Relaxed surfaces of TiMoB2 (Amm2)

Miller indices refer to the conventional cell with roughly a = 3.1 Å, b = 3.2 Å, c = 8.4 Å. A slab's termination, or an adsorbate's site, needn't be the most stable one. Unless it was free, the lattice is the bulk crystal's, which may come from another functional.

A (010) slab (10 B, 5 Mo and 5 Ti atoms), relaxed in RPBE:
20
Lattice="3.0969 0 0 0 8.49 0 0 0 21.0863" pbc="T T F"
Ti 0 8.35 7.345
B 1.548 3.445 7.421
B 0 2.588 7.496
Mo 1.548 6.017 7.494
Mo 1.548 1.732 8.906
Ti 0 4.295 8.935
B 1.548 7.759 8.93
B 0 6.743 8.952
B 0 2.502 10.543
B 1.548 3.479 10.543
Mo 1.548 6.029 10.543
Ti 0 8.466 10.543
B 0 6.743 12.135
Mo 1.548 1.732 12.18
Ti 0 4.295 12.151
B 1.548 7.759 12.157
B 0 2.588 13.591
Mo 1.548 6.017 13.592
B 1.548 3.445 13.665
Ti 0 8.35 13.741

A (010) slab with CO added as an adsorbate (20 B, 1 C, 10 Mo, 1 O and 10 Ti atoms), relaxed in RPBE with the first 24 atoms held:
42
Lattice="6.1938 0 0 0 8.49 0 0 0 21.0863" pbc="T T F"
Ti 0 8.35 6.095
Ti 3.097 8.35 6.095
B 0 2.588 6.246
B 3.097 2.588 6.246
B 1.548 3.445 6.171
B 4.645 3.445 6.171
Mo 1.548 6.017 6.244
Mo 4.645 6.017 6.244
Mo 1.548 1.732 7.656
Mo 4.645 1.732 7.656
Ti 0 4.295 7.685
Ti 3.097 4.295 7.685
B 0 6.743 7.702
B 3.097 6.743 7.702
B 1.548 7.759 7.68
B 4.645 7.759 7.68
B 0 2.502 9.293
B 3.097 2.502 9.293
B 1.548 3.479 9.293
B 4.645 3.479 9.293
Mo 1.548 6.029 9.293
Mo 4.645 6.029 9.293
Ti 0 8.466 9.293
Ti 3.097 8.466 9.293
Mo 1.548 1.722 10.915
Mo 4.645 1.735 10.897
Ti 0.011 4.291 10.9
Ti 3.086 4.291 10.9
B 0.003 6.746 10.915
B 3.094 6.746 10.915
B 1.548 7.754 10.939
B 4.645 7.76 10.898
B 3.099 2.568 12.326
B 6.192 2.568 12.326
Mo 1.548 5.977 12.349
B 1.548 3.425 12.392
B 4.645 3.433 12.383
Mo 4.645 6.066 12.405
Ti 3.13 8.404 12.551
Ti 6.161 8.404 12.551
C 4.645 7.354 13.858
O 4.645 0.132 14.166

A (010) slab with CO added as an adsorbate (20 B, 1 C, 10 Mo, 1 O and 10 Ti atoms), relaxed in RPBE with the first 24 atoms held:
42
Lattice="6.1938 0 0 0 8.49 0 0 0 21.0863" pbc="T T F"
Ti 0 8.35 6.095
Ti 3.097 8.35 6.095
B 0 2.588 6.246
B 3.097 2.588 6.246
B 1.548 3.445 6.171
B 4.645 3.445 6.171
Mo 1.548 6.017 6.244
Mo 4.645 6.017 6.244
Mo 1.548 1.732 7.656
Mo 4.645 1.732 7.656
Ti 0 4.295 7.685
Ti 3.097 4.295 7.685
B 0 6.743 7.702
B 3.097 6.743 7.702
B 1.548 7.759 7.68
B 4.645 7.759 7.68
B 0 2.502 9.293
B 3.097 2.502 9.293
B 1.548 3.479 9.293
B 4.645 3.479 9.293
Mo 1.548 6.029 9.293
Mo 4.645 6.029 9.293
Ti 0 8.466 9.293
Ti 3.097 8.466 9.293
Mo 1.548 1.736 10.777
Mo 4.645 1.726 10.914
Ti 0 4.259 10.936
Ti 3.097 4.259 10.936
B 3.099 6.75 10.923
B 6.192 6.751 10.923
B 1.548 7.745 10.908
B 4.645 7.748 10.955
Mo 1.548 5.932 12.329
B 0.105 2.511 12.408
B 2.992 2.511 12.408
B 4.645 3.401 12.437
Mo 4.645 5.966 12.362
Ti 0.078 8.461 12.532
Ti 3.019 8.461 12.532
B 1.549 3.523 12.575
C 1.548 1.877 13.029
O 1.549 0.715 13.866
